Relaxed surfaces of CoPS (P213)

Miller indices refer to the conventional cell with roughly a = 5.4 Å. A slab's termination, or an adsorbate's site, needn't be the most stable one. Unless it was free, the lattice is the bulk crystal's, which may come from another functional.

A (100) slab (8 Co, 8 P and 8 S atoms), relaxed in RPBE:
24
Lattice="5.4569 0 0 0 5.4569 0 0 0 23.4674" pbc="T T F"
S 0.608 3.424 7.014
P 1.973 0.754 7.119
Co 2.665 2.689 7.776
Co 0.015 5.445 7.754
P 4.818 2.112 8.233
S 3.327 4.829 8.164
S 2.092 2.07 9.752
P 0.617 4.797 9.753
Co 5.429 2.718 10.357
Co 2.712 5.417 10.38
S 4.82 0.606 10.994
P 3.353 3.336 10.993
P 2.104 0.608 12.475
S 0.637 3.334 12.473
Co 2.745 2.689 13.087
Co 0.027 5.446 13.111
P 4.84 2.068 13.715
S 3.365 4.798 13.715
P 0.639 4.84 15.235
S 2.13 2.1 15.303
Co 5.442 2.716 15.713
Co 2.791 5.418 15.692
P 3.484 3.483 16.348
S 4.849 0.696 16.454

A (100) slab with H added as an adsorbate (8 Co, 1 H, 8 P and 8 S atoms, net moment 1 μB), relaxed in RPBE with the first 14 atoms held:
25
Lattice="5.4569 0 0 0 5.4569 0 0 0 23.4674" pbc="T T F"
S 0.608 3.424 5.764
P 1.973 0.754 5.869
Co 2.665 2.689 6.526
Co 0.015 5.445 6.504
S 3.327 4.829 6.914
P 4.818 2.112 6.983
S 2.092 2.07 8.502
P 0.617 4.797 8.503
Co 5.429 2.718 9.107
Co 2.712 5.417 9.13
S 4.82 0.606 9.744
P 3.353 3.336 9.743
P 2.104 0.608 11.225
S 0.637 3.334 11.223
Co 2.744 2.695 11.838
Co 0.021 5.442 11.862
P 4.824 2.055 12.444
S 3.37 4.811 12.444
S 2.046 2.07 14.025
P 0.588 4.827 14.046
Co 5.386 2.693 14.479
Co 2.705 5.442 14.519
P 3.362 3.443 15.082
S 4.767 0.688 15.252
H 3.074 3.044 16.434

A (100) slab with H added as an adsorbate (8 Co, 1 H, 8 P and 8 S atoms, net moment 0.6 μB), relaxed in RPBE with the first 14 atoms held:
25
Lattice="5.4569 0 0 0 5.4569 0 0 0 23.4674" pbc="T T F"
S 0.608 3.424 5.764
P 1.973 0.754 5.869
Co 2.665 2.689 6.526
Co 0.015 5.445 6.504
S 3.327 4.829 6.914
P 4.818 2.112 6.983
S 2.092 2.07 8.502
P 0.617 4.797 8.503
Co 5.429 2.718 9.107
Co 2.712 5.417 9.13
S 4.82 0.606 9.744
P 3.353 3.336 9.743
P 2.104 0.608 11.225
S 0.637 3.334 11.223
Co 2.748 2.693 11.825
Co 0.026 5.436 11.857
P 4.827 2.05 12.441
S 3.381 4.823 12.443
P 0.606 4.816 14.044
S 2.076 2.051 14.054
Co 5.405 2.667 14.47
Co 2.722 5.398 14.561
P 3.471 3.438 14.98
S 4.795 0.65 15.246
H 2.193 0.157 15.931
